Relaxed crystal structures

LuZr (P-6m2), relaxed in r2SCAN:
{"group": "P-6m2", "cell": {"a": 3.366, "c": 5.254}, "sites": [["Lu", "1a", 0, 0, 0], ["Zr", "1d", "1/3", "2/3", 0.5]]}

SrCa (P-6m2), relaxed in r2SCAN:
{"group": "P-6m2", "cell": {"a": 4.118, "c": 6.795}, "sites": [["Sr", "1a", 0, 0, 0], ["Ca", "1d", "1/3", "2/3", 0.5]]}

PbBi (P-6m2), relaxed in r2SCAN:
{"group": "P-6m2", "cell": {"a": 3.504, "c": 5.89}, "sites": [["Pb", "1a", 0, 0, 0], ["Bi", "1d", "1/3", "2/3", 0.5]]}
